Relaxed point defects in Mg3Ta4O12F2 (C2/c)

Each is one defect in a periodic cell, named by the atoms that it adds and removes. Nearby atoms may have rearranged, and its site needn't be the most stable one. Unless it was free, the lattice is the bulk crystal's, which may come from another functional.

Ta in place of one O atom (F16Mg24O95Ta33, charge +2, atomic moments summing to 0.8 μB), loosely relaxed in r2SCAN:
168
Lattice="0 -11.4129 0 0.8795 -5.7065 -10.0979 16.5997 2.8532 0.2392" pbc="T T T"
O 6.613 -10.801 -9.971
O 11.478 -12.085 -9.914
O 11.467 -6.376 -9.905
O 16.061 -11.993 -9.639
O 16.085 -6.324 -9.618
O 16.3 -9.217 -9.522
O 16.289 -3.546 -9.527
O 4.474 -12.149 -9.378
O 4.269 -9.313 -9.38
O 4.481 -6.49 -9.343
Mg 10.348 -10.549 -9.195
Mg 10.334 -4.837 -9.189
F 8.983 -14.837 -9.033
Ta 12.56 -13.262 -9.05
F 8.993 -9.148 -9.034
Ta 12.549 -7.556 -9.046
Ta 15.086 -10.385 -8.837
Ta 3.251 -4.885 -8.788
Ta 15.074 -4.729 -8.83
Mg 17.039 -13.373 -8.631
Ta 3.025 -13.223 -8.647
Ta 3.014 -7.75 -8.594
Mg 17.31 -7.693 -8.598
F 9.163 -11.964 -8.401
Ta 5.591 -10.428 -8.365
F 9.127 -6.267 -8.397
Ta 5.936 -4.798 -8.334
Mg 7.863 -13.372 -8.233
Mg 7.868 -7.744 -8.242
O 13.845 -12.127 -8.054
O 13.672 -9.264 -8.061
O 13.844 -6.417 -8.056
O 13.673 -3.576 -8.069
O 1.818 -6.367 -8.017
O 1.754 -12.137 -7.911
O 2.055 -14.935 -7.807
O 2 -9.231 -7.786
O 11.533 -13.643 -7.461
O 6.666 -9.24 -7.52
O 11.522 -7.935 -7.457
O 6.708 -3.42 -7.457
O 6.385 -12.021 -7.444
O 11.265 -10.725 -7.39
O 6.444 -6.41 -7.386
O 11.244 -5.022 -7.383
O 15.868 -10.818 -7.108
O 15.872 -5.106 -7.1
O 16.086 -7.904 -6.966
O 4.053 -13.553 -6.855
O 4.22 -10.706 -6.853
O 4.069 -7.862 -6.852
O 4.21 -4.981 -6.898
O 16.065 -2.205 -6.946
Mg 10.134 -12.257 -6.664
Mg 10.102 -6.557 -6.661
F 8.797 -13.656 -6.484
Ta 12.338 -9.547 -6.517
F 8.771 -7.988 -6.497
Ta 12.329 -3.845 -6.521
Ta 14.859 -12.403 -6.29
Ta 14.881 -6.712 -6.299
Mg 17.084 -9.471 -6.071
Mg 17.11 -3.756 -6.095
Ta 2.788 -9.626 -6.037
Ta 5.352 -12.439 -5.864
F 8.943 -10.838 -5.879
F 8.922 -5.117 -5.872
Ta 2.809 -3.788 -5.924
Ta 5.34 -6.753 -5.81
Mg 7.625 -9.436 -5.72
Mg 7.646 -3.668 -5.684
O 13.63 -10.69 -5.529
O 13.452 -7.836 -5.538
O 13.624 -4.98 -5.535
O 13.451 -2.128 -5.534
O 1.585 -10.789 -5.366
O 1.615 -5.044 -5.405
O 1.812 -13.648 -5.258
O 1.811 -7.95 -5.338
O 6.164 -10.798 -4.951
O 6.425 -7.924 -4.972
O 6.437 -2.175 -4.97
O 11.045 -12.074 -4.861
O 11.306 -9.17 -4.931
O 11.027 -6.375 -4.864
O 6.144 -5.1 -4.944
O 11.305 -3.461 -4.933
O 15.644 -6.299 -4.57
O 15.653 -0.588 -4.57
O 15.89 -3.505 -4.459
O 15.879 -9.215 -4.433
O 4.011 -12.122 -4.32
O 3.836 -9.269 -4.331
O 4.01 -6.426 -4.318
O 3.872 -3.559 -4.295
Mg 9.898 -10.547 -4.141
Mg 9.899 -4.836 -4.14
F 8.551 -9.138 -3.983
Ta 12.108 -7.553 -4.001
F 8.558 -3.423 -3.957
Ta 12.114 -1.844 -3.991
Ta 14.659 -10.393 -3.768
Ta 14.662 -4.673 -3.796
Ta 2.517 -7.522 -3.611
Mg 16.879 -1.924 -3.559
Mg 16.867 -7.637 -3.539
Ta 2.57 -1.773 -3.497
Ta 5.163 -10.389 -3.371
F 8.711 -6.265 -3.358
F 8.72 -0.562 -3.352
Ta 5.176 -4.719 -3.318
Mg 7.421 -7.699 -3.2
Mg 7.415 -1.981 -3.193
O 13.239 -9.263 -3.01
O 13.398 -6.409 -3.018
O 13.235 -3.557 -3.016
O 13.407 -0.707 -3.008
O 1.375 -6.316 -2.894
O 1.377 -12.017 -2.819
O 1.527 -9.113 -2.825
O 1.611 -3.43 -2.785
O 6.237 -9.225 -2.485
O 6.241 -3.528 -2.464
O 11.087 -7.935 -2.411
O 5.963 -6.33 -2.403
O 11.083 -2.225 -2.408
O 5.967 -0.616 -2.435
O 10.819 -10.727 -2.34
O 10.816 -5.02 -2.341
O 15.417 -5.089 -2.056
O 15.431 0.606 -2.038
O 15.658 -7.888 -1.904
O 15.657 -2.183 -1.941
O 3.834 -10.67 -1.804
O 3.631 -7.841 -1.823
O 3.813 -4.992 -1.801
O 3.637 -2.116 -1.804
Mg 9.684 -6.554 -1.622
Mg 9.679 -0.851 -1.616
Ta 11.898 -9.553 -1.47
F 8.334 -7.957 -1.459
Ta 11.896 -3.841 -1.474
F 8.325 -2.255 -1.447
Ta 14.423 -6.699 -1.289
Ta 14.44 -1.013 -1.259
Ta 2.479 -9.396 -1.142
Ta 2.346 -3.897 -1.062
Mg 16.659 -3.745 -1.048
Mg 16.661 1.946 -1.019
Ta 4.961 -1 -0.869
Ta 4.952 -6.69 -0.802
F 8.495 -5.132 -0.831
F 8.513 0.589 -0.836
Mg 7.217 -9.395 -0.703
Mg 7.194 -3.709 -0.673
O 13.017 -7.834 -0.494
O 13.171 -4.982 -0.483
O 13.012 -2.133 -0.49
O 13.172 0.704 -0.484
O 1.145 -5.044 -0.352
O 1.177 -10.667 -0.301
O 1.412 -7.855 -0.298
O 1.396 -2.264 -0.261
O 6.004 -2.168 0.046
O 10.867 -9.171 0.114
O 5.988 -7.905 0.06
O 10.863 -3.461 0.114
O 5.819 0.627 0.065

Ta in place of one O atom (F16Mg24O95Ta33, charge +4, atomic moments summing to 0.8 μB), loosely relaxed in r2SCAN:
168
Lattice="0 -11.4129 0 0.8795 -5.7065 -10.0979 16.5997 2.8532 0.2392" pbc="T T T"
O 6.552 -10.816 -9.919
O 11.506 -6.393 -9.902
O 6.621 -5.132 -9.94
O 11.217 -12.247 -9.844
Mg 9.067 -12.938 -9.702
O 16.089 -12.004 -9.597
O 16.103 -6.276 -9.591
O 16.321 -9.204 -9.492
O 16.32 -3.492 -9.491
O 4.318 -14.909 -9.432
O 4.287 -9.268 -9.385
O 4.427 -6.405 -9.375
O 4.413 -12.212 -9.293
Mg 10.389 -4.886 -9.181
F 9.105 -14.799 -9.145
Mg 10.435 -10.412 -9.146
Ta 12.556 -13.278 -9.008
F 8.987 -9.14 -9.043
Ta 12.602 -7.535 -9.013
Ta 15.112 -10.385 -8.822
Ta 15.107 -4.666 -8.813
Ta 5.752 -13.694 -8.582
Mg 17.315 -13.359 -8.594
Ta 2.791 -13.259 -8.623
Ta 2.967 -7.557 -8.574
Mg 17.303 -7.62 -8.584
F 9.161 -6.259 -8.37
Ta 5.503 -4.945 -8.391
Ta 5.533 -10.327 -8.339
Mg 7.864 -7.697 -8.224
F 9.118 -11.971 -8.134
O 13.66 -3.519 -8.059
O 13.815 -12.111 -8.046
O 13.711 -9.236 -8.046
O 13.859 -6.377 -8.034
O 1.746 -12.016 -7.868
O 1.814 -6.343 -7.902
O 2.035 -14.865 -7.802
O 2.033 -9.159 -7.805
O 6.686 -9.242 -7.478
O 11.491 -13.632 -7.425
O 6.315 -12.076 -7.449
O 11.326 -10.678 -7.402
O 11.555 -7.918 -7.444
O 11.272 -5.017 -7.359
F 6.995 -3.661 -7.427
O 6.445 -6.38 -7.341
O 15.873 -10.799 -7.088
O 15.873 -5.072 -7.077
O 4.222 -13.577 -6.981
O 16.096 -7.875 -6.955
O 16.102 -2.177 -6.964
O 4.073 -7.858 -6.866
O 4.239 -10.703 -6.809
O 4.262 -4.979 -6.818
Mg 10.273 -12.124 -6.614
Mg 10.144 -6.569 -6.64
Ta 12.399 -9.511 -6.485
F 8.796 -7.986 -6.486
Ta 12.356 -3.845 -6.489
Ta 14.896 -12.404 -6.294
Ta 14.905 -6.681 -6.29
Ta 2.766 -9.578 -6.052
Mg 17.102 -3.752 -6.063
Mg 17.075 -9.448 -6.038
Ta 2.788 -3.887 -6.042
F 8.98 -5.094 -5.857
F 8.963 -10.856 -5.794
Ta 5.352 -6.793 -5.811
Ta 5.345 -12.36 -5.725
Mg 7.671 -9.416 -5.681
O 13.648 -10.681 -5.509
O 13.477 -7.826 -5.53
O 13.629 -4.975 -5.504
Mg 7.535 -3.906 -5.541
O 13.466 -2.119 -5.531
O 1.592 -10.763 -5.364
O 1.603 -5.061 -5.381
O 1.873 -13.649 -5.322
O 1.818 -7.953 -5.295
O 6.512 -2.2 -5.071
O 6.193 -10.805 -4.889
O 11.335 -9.161 -4.92
O 6.435 -7.955 -4.944
O 6.155 -5.143 -4.9
O 11.318 -3.435 -4.92
O 11.072 -12.052 -4.819
O 11.052 -6.367 -4.82
O 15.661 -6.29 -4.551
O 15.669 -0.59 -4.564
O 15.885 -9.205 -4.424
O 3.872 -3.558 -4.355
O 15.888 -3.502 -4.435
O 4.023 -12.14 -4.283
O 3.861 -9.275 -4.327
O 4.014 -6.425 -4.295
Mg 9.923 -10.526 -4.072
Mg 9.968 -4.794 -4.13
Ta 12.158 -7.55 -3.989
F 8.605 -3.363 -4.027
Ta 12.164 -1.827 -3.972
F 8.575 -9.109 -3.922
Ta 14.682 -10.394 -3.754
Ta 14.681 -4.685 -3.764
Ta 2.54 -7.528 -3.562
Mg 16.878 -7.64 -3.534
Mg 16.877 -1.937 -3.542
Ta 2.536 -1.843 -3.536
Ta 5.131 -10.359 -3.302
F 8.717 -6.228 -3.324
Ta 5.125 -4.69 -3.349
F 8.731 -0.572 -3.318
Mg 7.405 -7.676 -3.188
Mg 7.417 -1.973 -3.176
O 13.26 -9.265 -2.991
O 13.412 -6.405 -2.983
O 13.256 -3.545 -3.004
O 13.434 -0.695 -2.98
O 1.373 -12.06 -2.853
O 1.372 -6.341 -2.863
O 1.594 -9.159 -2.78
O 1.608 -3.463 -2.775
O 6.239 -3.528 -2.497
O 6.239 -9.215 -2.429
O 11.113 -7.953 -2.41
O 5.985 -6.314 -2.418
O 11.12 -2.214 -2.398
O 5.957 -0.604 -2.395
O 10.833 -10.738 -2.294
O 10.811 -4.969 -2.293
O 15.425 -5.092 -2.021
O 15.458 0.614 -2.025
O 15.663 -7.885 -1.9
O 15.675 -2.168 -1.908
O 3.812 -10.686 -1.786
O 3.609 -7.829 -1.797
O 3.813 -4.999 -1.777
O 3.63 -2.151 -1.817
Mg 9.84 -6.566 -1.744
Mg 9.709 -0.909 -1.6
Ta 11.925 -9.561 -1.451
Ta 11.948 -3.802 -1.453
F 8.354 -2.357 -1.459
F 8.389 -7.948 -1.406
Ta 14.451 -6.703 -1.237
Ta 14.471 -0.985 -1.231
Ta 2.334 -9.575 -1.068
Ta 2.309 -3.847 -1.013
Mg 16.646 -3.739 -1.038
Mg 16.668 1.965 -1.008
Ta 4.839 -6.593 -0.916
Ta 4.917 -1.038 -0.846
F 8.512 0.489 -0.812
Mg 7.136 -9.629 -0.687
Mg 7.139 -3.734 -0.654
F 8.325 -5.38 -0.625
O 12.983 -7.795 -0.465
O 13.17 -4.988 -0.453
O 13.045 -2.127 -0.475
O 13.207 0.73 -0.458
O 1.173 -10.741 -0.324
O 1.301 -7.95 -0.266
O 1.176 -5.069 -0.314
O 1.371 -2.257 -0.239
O 6.174 -7.845 0.035
O 10.892 -9.192 0.14
O 10.899 -3.453 0.129
O 5.982 -2.197 0.063

Ta in place of one O atom (F16Mg24O95Ta33, charge +6, atomic moments summing to 0.8 μB), loosely relaxed in r2SCAN:
168
Lattice="0 -11.4129 0 0.8795 -5.7065 -10.0979 16.5997 2.8532 0.2392" pbc="T T T"
O 6.549 -10.819 -9.955
O 11.508 -6.383 -9.9
O 6.603 -5.132 -9.918
O 11.233 -12.238 -9.835
Mg 9.311 -12.998 -9.635
O 16.09 -11.997 -9.601
O 16.106 -6.267 -9.595
O 16.332 -9.21 -9.489
O 16.323 -3.494 -9.486
O 4.369 -14.935 -9.355
O 4.286 -9.295 -9.391
O 4.429 -6.465 -9.379
O 4.52 -12.313 -9.301
Mg 10.473 -10.386 -9.159
Mg 10.389 -4.891 -9.178
F 9.006 -14.826 -9.133
F 8.992 -9.155 -9.051
Ta 12.589 -13.274 -8.995
Ta 12.604 -7.525 -9.015
Ta 15.103 -10.381 -8.821
Ta 15.099 -4.668 -8.815
Mg 17.277 -13.356 -8.603
Ta 2.778 -13.252 -8.619
Ta 2.906 -7.615 -8.552
Mg 17.257 -7.63 -8.591
Ta 5.769 -13.698 -8.458
Ta 5.553 -10.333 -8.362
F 9.147 -6.25 -8.369
Ta 5.442 -5.138 -8.404
Mg 7.905 -7.721 -8.243
F 9.073 -12.052 -8.088
O 13.655 -3.506 -8.067
O 13.823 -12.097 -8.043
O 13.711 -9.23 -8.045
O 13.861 -6.366 -8.034
O 1.758 -12.003 -7.863
O 1.814 -6.348 -7.898
O 2.031 -14.85 -7.816
O 2.016 -9.187 -7.793
O 6.694 -9.254 -7.493
O 11.484 -13.629 -7.437
O 6.348 -12.1 -7.441
O 11.315 -10.673 -7.404
O 11.553 -7.915 -7.448
O 6.412 -6.429 -7.356
O 11.266 -5.008 -7.361
F 6.881 -3.694 -7.407
O 15.879 -10.796 -7.092
O 15.871 -5.07 -7.081
O 4.258 -13.57 -7.009
O 16.107 -2.166 -6.959
O 4.074 -7.866 -6.87
O 16.096 -7.87 -6.95
O 4.258 -10.725 -6.819
O 4.253 -4.974 -6.83
Mg 10.28 -12.122 -6.604
Mg 10.158 -6.565 -6.641
Ta 12.394 -9.507 -6.487
F 8.79 -7.974 -6.488
Ta 12.353 -3.84 -6.49
Ta 14.896 -12.393 -6.283
Ta 14.892 -6.679 -6.288
Ta 2.749 -3.887 -6.053
Mg 17.057 -3.753 -6.065
Ta 2.765 -9.608 -6.038
Mg 17.033 -9.445 -6.042
F 8.975 -5.091 -5.865
F 8.965 -10.859 -5.791
Ta 5.317 -6.832 -5.764
Ta 5.349 -12.303 -5.668
Mg 7.71 -9.411 -5.692
O 13.649 -10.677 -5.512
O 13.473 -7.824 -5.528
O 13.628 -4.973 -5.509
Mg 7.555 -3.905 -5.526
O 13.469 -2.117 -5.538
O 1.603 -5.074 -5.374
O 1.867 -13.647 -5.336
O 1.605 -10.786 -5.342
O 1.82 -7.972 -5.3
O 6.501 -2.194 -5.089
O 6.207 -10.784 -4.869
O 11.332 -9.155 -4.921
O 6.435 -7.97 -4.93
O 6.148 -5.149 -4.932
O 11.317 -3.424 -4.925
O 11.083 -12.041 -4.819
O 11.05 -6.363 -4.822
O 15.664 -6.284 -4.555
O 15.674 -0.577 -4.562
O 15.879 -9.2 -4.417
O 3.869 -3.528 -4.391
O 15.886 -3.5 -4.431
O 4.018 -12.131 -4.272
O 3.872 -9.271 -4.333
O 4.016 -6.42 -4.283
Mg 9.946 -10.524 -4.074
Mg 9.989 -4.785 -4.136
Ta 12.152 -7.547 -3.986
F 8.608 -3.362 -4.024
Ta 12.17 -1.82 -3.975
F 8.582 -9.117 -3.919
Ta 14.662 -10.382 -3.751
Ta 14.671 -4.684 -3.767
Ta 2.508 -7.535 -3.566
Mg 16.84 -7.637 -3.531
Mg 16.837 -1.933 -3.542
Ta 2.502 -1.835 -3.543
Ta 5.114 -4.627 -3.417
Ta 5.135 -10.322 -3.277
F 8.721 -6.22 -3.32
F 8.742 -0.558 -3.32
Mg 7.467 -7.688 -3.199
Mg 7.46 -1.963 -3.187
O 13.251 -9.253 -2.984
O 13.411 -6.397 -2.985
O 13.264 -3.533 -3.007
O 13.439 -0.684 -2.985
O 1.368 -6.341 -2.86
O 1.367 -12.052 -2.838
O 1.612 -9.166 -2.765
O 1.612 -3.464 -2.786
O 6.025 -6.289 -2.456
O 6.233 -3.511 -2.525
O 6.228 -9.168 -2.403
O 11.1 -7.943 -2.407
O 11.128 -2.204 -2.401
O 5.985 -0.581 -2.411
O 10.832 -10.73 -2.29
O 10.819 -4.952 -2.3
O 15.428 -5.091 -2.027
O 15.454 0.622 -2.027
O 15.666 -7.873 -1.89
O 15.682 -2.157 -1.896
O 3.837 -10.68 -1.768
O 3.628 -7.812 -1.804
O 3.826 -5.002 -1.801
O 3.635 -2.158 -1.837
Mg 9.853 -6.535 -1.744
Mg 9.73 -0.904 -1.601
Ta 11.958 -3.79 -1.459
F 8.361 -2.353 -1.467
Ta 11.912 -9.55 -1.442
F 8.339 -7.935 -1.36
Ta 14.442 -6.693 -1.239
Ta 14.462 -0.974 -1.235
Ta 2.345 -9.564 -1.053
Ta 4.872 -6.533 -1.047
Ta 2.289 -3.841 -1.016
Mg 16.615 -3.739 -1.042
Mg 16.631 1.972 -1.012
Ta 4.94 -1.066 -0.902
F 8.509 0.482 -0.81
Mg 7.139 -9.653 -0.694
Mg 7.184 -3.743 -0.677
F 8.353 -5.384 -0.617
O 12.983 -7.796 -0.461
O 13.173 -4.985 -0.455
O 13.051 -2.121 -0.473
O 13.199 0.737 -0.456
O 1.2 -10.734 -0.31
O 1.339 -7.942 -0.269
O 1.198 -5.088 -0.307
O 1.362 -2.266 -0.242
O 5.993 -2.201 0.041
O 10.856 -9.169 0.138
O 5.953 -7.827 0.075
O 10.908 -3.436 0.121

Ta in place of one O atom (F16Mg24O95Ta33, charge -2, atomic moments summing to 0.7 μB), loosely relaxed in r2SCAN:
168
Lattice="0 -11.4129 0 0.8795 -5.7065 -10.0979 16.5997 2.8532 0.2392" pbc="T T T"
O 6.612 -10.817 -9.967
O 6.714 -5.089 -10.012
O 11.472 -12.089 -9.922
O 11.473 -6.376 -9.916
O 16.026 -11.991 -9.647
O 16.278 -9.194 -9.555
O 16.082 -6.316 -9.62
O 16.287 -3.519 -9.532
O 4.285 -9.277 -9.373
O 4.515 -6.455 -9.359
O 4.485 -12.099 -9.314
Mg 10.325 -10.552 -9.204
Mg 10.321 -4.843 -9.194
Ta 12.562 -13.266 -9.061
Ta 12.562 -7.554 -9.056
F 9.007 -14.837 -9.016
F 8.994 -9.151 -9.044
Ta 15.103 -10.375 -8.855
Mg 0.84 -10.606 -8.816
Ta 15.11 -4.717 -8.835
Ta 3.082 -13.412 -8.656
Mg 17.116 -13.325 -8.632
Ta 3.052 -7.646 -8.615
Ta 3.228 -4.809 -8.598
F 9.168 -11.987 -8.4
Ta 5.581 -10.443 -8.391
F 9.155 -6.299 -8.411
Ta 5.876 -4.811 -8.31
Mg 7.812 -13.383 -8.209
Mg 7.82 -7.752 -8.241
O 13.818 -12.127 -8.063
O 13.658 -9.264 -8.08
O 13.843 -6.426 -8.059
O 13.662 -3.583 -8.084
O 1.782 -12.172 -7.966
O 1.751 -14.846 -7.865
O 1.791 -6.372 -7.941
O 2.009 -9.196 -7.817
O 11.527 -13.643 -7.473
O 6.687 -9.272 -7.519
O 11.525 -7.93 -7.469
O 6.41 -12.019 -7.421
O 11.253 -10.723 -7.396
O 6.475 -6.449 -7.381
O 11.243 -5.024 -7.388
O 6.701 -3.435 -7.431
O 15.819 -10.798 -7.11
O 15.862 -5.103 -7.095
O 16.092 -7.912 -6.989
O 16.011 -2.223 -6.981
O 4.082 -7.882 -6.859
O 4.253 -10.684 -6.83
O 4.355 -5.098 -6.755
O 4.016 -13.46 -6.728
Mg 10.107 -12.256 -6.664
Mg 10.081 -6.561 -6.668
F 8.803 -13.668 -6.469
Ta 12.337 -9.546 -6.528
F 8.795 -8.007 -6.502
Ta 12.331 -3.843 -6.529
Mg 0.615 -12.355 -6.355
Ta 14.87 -12.397 -6.307
Ta 14.912 -6.721 -6.312
Mg 0.596 -6.572 -6.314
Ta 2.8 -9.596 -6.087
Ta 2.858 -3.815 -6.131
F 8.938 -10.822 -5.873
F 8.931 -5.105 -5.875
Ta 5.359 -12.403 -5.84
Ta 5.326 -6.741 -5.806
Mg 7.569 -9.423 -5.694
Mg 7.577 -3.687 -5.656
O 13.449 -7.831 -5.553
O 13.611 -10.675 -5.528
O 1.607 -5.014 -5.457
O 13.614 -4.972 -5.541
O 13.435 -2.118 -5.548
O 1.586 -10.768 -5.411
O 1.816 -7.957 -5.358
O 1.789 -13.63 -5.257
O 6.45 -7.912 -4.952
O 6.45 -2.16 -4.95
O 11.037 -12.07 -4.866
O 6.173 -10.781 -4.902
O 11.301 -9.168 -4.944
O 11.024 -6.375 -4.871
O 6.2 -5.127 -4.874
O 11.303 -3.459 -4.942
O 15.638 -6.301 -4.572
O 15.637 -0.587 -4.576
O 15.881 -9.202 -4.467
O 15.877 -3.493 -4.478
O 3.843 -9.281 -4.358
O 4.031 -12.1 -4.275
O 4.02 -6.458 -4.311
O 3.858 -3.569 -4.26
Mg 9.868 -10.545 -4.138
Mg 9.877 -4.837 -4.144
F 8.561 -9.127 -3.961
Ta 12.111 -7.555 -4.012
Ta 12.12 -1.835 -3.999
F 8.562 -3.423 -3.946
Mg 0.381 -10.51 -3.774
Ta 14.694 -10.381 -3.783
Mg 0.398 -4.766 -3.841
Ta 14.679 -4.671 -3.811
Ta 2.488 -7.599 -3.568
Ta 2.592 -1.839 -3.577
F 8.714 -6.282 -3.354
F 8.722 -0.588 -3.351
Ta 5.113 -10.381 -3.328
Ta 5.12 -4.744 -3.319
Mg 7.334 -7.673 -3.163
Mg 7.349 -1.992 -3.167
O 13.236 -9.263 -3.027
O 13.388 -6.415 -3.027
O 13.227 -3.558 -3.034
O 13.397 -0.708 -3.009
O 1.383 -12.077 -2.864
O 1.354 -6.323 -2.922
O 1.531 -9.127 -2.846
O 1.596 -3.447 -2.764
O 6.241 -9.235 -2.459
O 6.218 -3.55 -2.464
O 11.088 -7.936 -2.423
O 11.079 -2.222 -2.42
O 5.979 -0.612 -2.415
O 10.818 -10.731 -2.346
O 5.93 -6.337 -2.345
O 10.812 -5.022 -2.347
O 15.398 -5.078 -2.061
O 15.658 -2.171 -1.979
O 15.425 0.624 -2.042
O 3.673 -7.854 -1.937
O 15.657 -7.889 -1.933
O 3.85 -10.68 -1.78
O 3.777 -5.022 -1.759
O 3.644 -2.141 -1.787
Mg 9.663 -6.563 -1.629
Mg 9.655 -0.862 -1.62
Ta 11.907 -9.557 -1.482
Ta 11.896 -3.838 -1.487
F 8.342 -7.972 -1.446
F 8.326 -2.278 -1.442
Ta 14.443 -6.7 -1.307
Mg 0.129 -6.567 -1.299
Ta 14.473 -1.001 -1.269
Mg 0.19 -0.83 -1.23
Ta 2.37 -3.861 -1.053
Ta 2.495 -9.379 -0.954
Ta 4.937 -0.988 -0.855
Ta 4.848 -6.779 -0.761
F 8.503 -5.126 -0.838
F 8.525 0.6 -0.84
Mg 7.168 -9.406 -0.675
Mg 7.113 -3.748 -0.672
O 13.01 -7.829 -0.513
O 13.155 -4.971 -0.494
O 13.011 -2.121 -0.509
O 13.173 0.719 -0.488
O 1.397 -7.801 -0.372
O 1.122 -4.992 -0.379
O 1.14 -10.67 -0.259
O 1.395 -2.224 -0.257
O 6.007 -2.174 0.043
O 10.868 -9.176 0.099
O 6.02 -7.901 0.083
O 10.862 -3.458 0.101

Ta in place of one Mg atom (F16Mg23O96Ta33, charge +3), loosely relaxed in r2SCAN:
168
Lattice="0 -11.4129 0 0.8795 -5.7065 -10.0979 16.5997 2.8532 0.2392" pbc="T T T"
O 6.587 -10.787 -9.972
O 6.579 -5.077 -9.979
O 11.483 -12.077 -9.901
O 11.476 -6.362 -9.909
O 16.176 -12.087 -9.567
O 16.105 -6.287 -9.618
O 16.322 -9.236 -9.498
O 4.254 -14.967 -9.372
O 4.426 -12.093 -9.388
O 4.268 -9.236 -9.367
O 4.427 -6.42 -9.377
O 16.358 -3.465 -9.443
Mg 10.311 -10.541 -9.182
Mg 10.306 -4.827 -9.183
Ta 12.553 -7.536 -9.051
F 8.977 -14.827 -9.032
Ta 12.557 -13.256 -9.043
F 8.984 -9.121 -9.027
Ta 15.075 -10.352 -8.799
Ta 15.078 -4.738 -8.809
Ta 17.367 -13.319 -8.596
Ta 3.057 -13.203 -8.628
Ta 3.054 -7.591 -8.616
Mg 17.366 -7.648 -8.592
F 9.153 -11.976 -8.391
Ta 5.579 -10.389 -8.374
F 9.148 -6.264 -8.397
Ta 5.576 -4.695 -8.382
Mg 7.822 -13.392 -8.241
Mg 7.823 -7.682 -8.245
O 13.877 -12.117 -8.051
O 13.867 -6.385 -8.058
O 13.705 -9.242 -8.037
O 1.776 -6.317 -7.982
O 13.705 -3.57 -8.048
O 1.954 -14.941 -7.856
O 1.808 -12.09 -7.926
O 2.027 -9.139 -7.806
O 6.354 -12.021 -7.463
O 6.656 -9.216 -7.517
O 11.546 -7.935 -7.453
O 6.365 -6.308 -7.454
O 6.65 -3.516 -7.523
O 11.553 -13.64 -7.446
O 11.268 -10.73 -7.384
O 11.263 -5.026 -7.384
O 15.887 -10.814 -7.095
O 15.878 -5.088 -7.087
O 16.098 -7.89 -6.973
O 16.148 -2.145 -7.046
O 4.026 -13.571 -6.875
O 4.217 -10.686 -6.858
O 4.047 -7.819 -6.859
O 4.2 -4.97 -6.857
Mg 10.098 -12.274 -6.656
Mg 10.085 -6.551 -6.661
F 8.76 -13.683 -6.505
Ta 12.324 -9.544 -6.517
F 8.767 -7.976 -6.509
Ta 12.334 -3.853 -6.511
Ta 14.837 -12.37 -6.263
Mg 0.549 -6.663 -6.26
Ta 14.895 -6.717 -6.282
Ta 2.796 -9.578 -6.065
Mg 17.142 -9.46 -6.066
Ta 2.837 -3.858 -6
Ta 5.338 -12.419 -5.87
F 8.94 -10.835 -5.874
Ta 5.362 -6.705 -5.857
F 8.932 -5.121 -5.869
Mg 7.613 -9.417 -5.724
Mg 7.602 -3.707 -5.722
O 13.653 -10.721 -5.557
O 13.462 -7.839 -5.528
O 13.637 -4.978 -5.512
O 13.475 -2.123 -5.53
O 1.589 -10.755 -5.396
O 1.59 -5.051 -5.426
O 1.821 -13.664 -5.294
O 1.815 -7.952 -5.284
O 6.438 -7.884 -5.002
O 6.417 -2.179 -5.006
O 6.155 -10.802 -4.944
O 11.314 -9.184 -4.924
O 11.029 -6.378 -4.856
O 6.15 -5.083 -4.931
O 11.322 -3.466 -4.921
O 11.045 -12.087 -4.849
O 15.662 -6.292 -4.557
O 15.661 -0.593 -4.575
O 15.873 -3.475 -4.471
O 15.875 -9.21 -4.44
O 4.002 -12.13 -4.332
O 3.836 -9.272 -4.328
O 4.011 -6.421 -4.318
O 3.837 -3.58 -4.321
Mg 9.866 -10.561 -4.13
Mg 9.87 -4.835 -4.125
F 8.547 -9.134 -3.983
Ta 12.097 -7.566 -4.004
F 8.538 -3.418 -3.982
Ta 12.107 -1.854 -3.971
Ta 14.668 -10.387 -3.766
Mg 0.331 -4.785 -3.779
Ta 14.684 -4.668 -3.785
Ta 2.582 -7.532 -3.564
Mg 16.921 -7.639 -3.545
Ta 2.569 -1.813 -3.543
Ta 5.148 -10.411 -3.358
F 8.711 -6.273 -3.34
Ta 5.154 -4.712 -3.325
F 8.708 -0.572 -3.347
Mg 7.392 -7.703 -3.199
Mg 7.376 -1.985 -3.2
O 13.241 -9.277 -3.009
O 13.415 -6.437 -3.006
O 13.25 -3.575 -2.995
O 13.417 -0.716 -3
O 1.378 -12.034 -2.856
O 1.376 -6.355 -2.888
O 1.591 -9.151 -2.752
O 1.591 -3.437 -2.769
O 6.211 -9.231 -2.48
O 6.222 -3.527 -2.468
O 11.103 -7.938 -2.395
O 5.938 -6.33 -2.403
O 11.099 -2.245 -2.384
O 5.929 -0.61 -2.405
O 10.817 -10.738 -2.326
O 10.831 -5.032 -2.319
O 15.431 -5.107 -2.033
O 15.436 0.604 -2.045
O 15.662 -7.906 -1.897
O 15.663 -2.198 -1.929
O 3.78 -10.678 -1.797
O 3.598 -7.865 -1.769
O 3.789 -4.985 -1.799
O 3.615 -2.121 -1.814
Mg 9.648 -6.562 -1.602
Mg 9.641 -0.855 -1.606
Ta 11.892 -9.559 -1.469
F 8.318 -7.981 -1.456
Ta 11.912 -3.86 -1.456
F 8.317 -2.27 -1.457
Ta 14.414 -6.712 -1.329
Mg 0.108 -6.606 -1.261
Ta 14.456 -1.019 -1.261
Ta 2.418 -9.511 -1.066
Mg 16.699 1.891 -1.071
Ta 2.358 -3.862 -1.043
Ta 4.93 -6.688 -0.811
F 8.491 -5.123 -0.819
Ta 4.918 -0.997 -0.815
F 8.487 0.584 -0.822
Mg 7.154 -9.416 -0.672
Mg 7.167 -3.701 -0.665
O 13.053 -7.824 -0.468
O 13.225 -5.015 -0.452
O 13.035 -2.127 -0.468
O 13.205 0.738 -0.467
O 1.155 -5.035 -0.353
O 1.106 -10.699 -0.28
O 1.364 -7.957 -0.232
O 1.374 -2.232 -0.24
O 10.887 -9.163 0.127
O 5.984 -7.875 0.058
O 10.898 -3.463 0.137
O 5.988 -2.173 0.055
